Relaxed surfaces of PrCu2Sn2 (I4/mmm)

Miller indices refer to the conventional cell with roughly a = 4.4 Å, c = 11.1 Å. A slab's termination, or an adsorbate's site, needn't be the most stable one. Unless it was free, the lattice is the bulk crystal's, which may come from another functional.

A (103) slab (12 Cu, 6 Pr and 12 Sn atoms), relaxed in r2SCAN+rVV10 with the first 10 atoms held:
30
Lattice="4.3891 0 0 -2.1946 8.5497 0 0 0 30.9609" pbc="T T F"
Cu 0 3.53 13.38
Sn 0 0.997 13.763
Pr 0 6.96 14.08
Sn 2.195 4.373 14.398
Cu 2.195 1.84 14.78
Cu 0 0.15 16.18
Sn 2.195 6.166 16.563
Pr 0 3.58 16.881
Sn 2.195 0.993 17.198
Cu 0 7.01 17.581
Sn 0 3.109 8.293
Cu 2.195 1.847 8.376
Sn 0 7.827 8.417
Pr 2.195 5.494 8.829
Cu 0 0.565 8.93
Cu 0 6.777 10.897
Sn 0 4.261 10.956
Pr 2.195 1.86 11.318
Sn 2.195 7.935 11.374
Cu 2.195 5.367 11.979
Cu 2.195 5.173 18.981
Pr 0 0.13 19.643
Sn 2.195 2.605 19.587
Sn 0 6.279 20.005
Cu 0 3.762 20.063
Cu 2.195 1.425 22.031
Pr 2.195 5.046 22.132
Sn 0 2.712 22.544
Cu 0 0.143 22.585
Sn 0 7.43 22.668

A (105) slab (24 Cu, 12 Pr and 24 Sn atoms), relaxed in r2SCAN+rVV10 with the first 22 atoms held:
60
Lattice="8.7783 0 0 -2.1946 12.2538 0 0 0 27.2823" pbc="T T F"
Pr 2.195 4.393 11.687
Pr 6.584 4.393 11.687
Sn 0 6.984 11.969
Sn 4.389 6.984 11.969
Cu 0 9.537 12.176
Cu 4.389 9.537 12.176
Cu 2.195 7.572 13.153
Cu 6.584 7.572 13.153
Sn 2.195 10.126 13.359
Sn 6.584 10.126 13.359
Pr 2.195 0.463 13.641
Pr 6.584 0.463 13.641
Sn 0 3.054 13.923
Sn 4.389 3.054 13.923
Cu 0 5.607 14.13
Cu 4.389 5.607 14.13
Cu 2.195 3.642 15.106
Cu 6.584 3.642 15.106
Sn 2.195 6.195 15.313
Sn 6.584 6.195 15.313
Pr 0 8.786 15.595
Pr 4.389 8.786 15.595
Pr -0.001 0.254 8.322
Sn 2.275 2.436 8.456
Sn 6.496 2.431 8.455
Cu 2.211 4.985 8.856
Cu 6.563 4.977 8.852
Sn -0.008 6.185 9.127
Sn 4.393 6.266 9.118
Cu -0.005 3.606 9.177
Cu 4.387 3.687 9.245
Sn 0.035 10.734 9.802
Sn 4.358 10.731 9.811
Pr 2.191 8.408 10.039
Pr 6.586 8.429 10.02
Cu 2.185 0.856 10.596
Cu 6.595 0.858 10.596
Sn 4.389 1.928 11.228
Sn 0.001 1.973 11.245
Cu 2.191 11.549 11.152
Cu 6.585 11.575 11.215
Sn 6.583 11.207 16.038
Cu -0.001 1.604 16.067
Cu 4.393 1.63 16.13
Sn 2.194 11.252 16.055
Cu 2.183 0.068 16.686
Cu 6.594 0.07 16.686
Pr 4.393 4.772 17.243
Pr -0.002 4.751 17.263
Sn 2.226 2.448 17.472
Sn 6.549 2.446 17.48
Cu 2.197 9.492 18.037
Cu 6.588 9.573 18.105
Sn 2.191 6.914 18.165
Sn 6.592 6.994 18.156
Cu 0.021 8.203 18.43
Cu 4.373 8.194 18.427
Sn 0.088 10.748 18.827
Sn 4.309 10.743 18.826
Pr 0.001 0.672 18.961

A (104) slab (18 Cu, 9 Pr and 18 Sn atoms), relaxed in r2SCAN+rVV10 with the first 20 atoms held:
45
Lattice="4.3891 0 0 0 20.6698 0 0 0 25.9841" pbc="T T F"
Sn 0 19.079 11.219
Pr 2.195 1.015 11.255
Sn 0 3.62 11.29
Cu 0 6.182 11.255
Cu 0 16.517 11.255
Cu 2.195 4.318 12.413
Sn 2.195 6.88 12.377
Pr 0 9.486 12.413
Sn 2.195 12.091 12.449
Cu 2.195 14.653 12.413
Sn 0 15.351 13.536
Cu 0 2.454 13.571
Cu 0 12.789 13.571
Pr 2.195 17.956 13.571
Sn 0 20.562 13.607
Cu 2.195 0.59 14.729
Sn 2.195 3.152 14.694
Pr 0 5.757 14.729
Cu 2.195 10.925 14.729
Sn 2.195 8.363 14.765
Cu 2.195 1.263 8.392
Sn 2.195 19.341 8.396
Sn 0 2.547 8.549
Sn 0 7.279 8.887
Cu 0 20.66 9.009
Pr 2.195 4.943 9.223
Cu 0 9.722 9.52
Sn 2.195 10.927 9.774
Sn 2.195 15.61 9.904
Cu 2.195 8.277 10.015
Pr 0 13.323 10.355
Cu 2.195 17.985 10.582
Cu 0 9.303 15.642
Pr 2.195 14.141 15.596
Cu 0 19.146 15.953
Sn 0 11.864 16.075
Sn 0 16.5 16.255
Cu 2.195 17.703 16.449
Pr 0 1.81 16.741
Cu 2.195 6.823 17.069
Sn 2.195 20.14 17.092
Sn 2.195 4.196 17.396
Cu 0 5.421 17.592
Pr 2.195 10.139 17.686
Sn 0 7.924 17.976

A (116) slab (14 Cu, 7 Pr and 14 Sn atoms), relaxed in r2SCAN+rVV10 with the first 13 atoms held:
35
Lattice="6.2072 0 0 0 10.7908 0 0 0 25.6848" pbc="T T F"
Cu 1.552 0.119 11.274
Cu 4.655 0.119 11.274
Pr 0 5.514 11.274
Sn 0 2.126 11.63
Sn 3.104 6.225 12.486
Pr 3.104 2.836 12.842
Cu 1.552 8.232 12.842
Cu 4.655 8.232 12.842
Sn 3.104 10.239 13.198
Sn 0 3.547 14.055
Pr 0 0.158 14.411
Cu 1.552 5.554 14.411
Cu 4.655 5.554 14.411
Sn 0 3.46 8.123
Sn 0 7.932 8.153
Pr 0 0.304 8.489
Cu 1.216 5.731 8.503
Cu 4.991 5.731 8.503
Sn 3.104 0.568 9.121
Pr 3.104 8.197 9.814
Cu 1.788 2.634 9.889
Cu 4.419 2.634 9.889
Sn 3.104 4.833 9.912
Sn 0 8.859 10.891
Sn 0 7.604 14.794
Sn 3.104 0.839 15.773
Cu 1.788 3.038 15.795
Cu 4.419 3.038 15.795
Pr 3.104 8.266 15.871
Sn 3.104 5.105 16.564
Pr 0 5.368 17.196
Cu 1.216 10.733 17.182
Cu 4.991 10.733 17.182
Sn 0 8.531 17.532
Sn 0 2.213 17.562
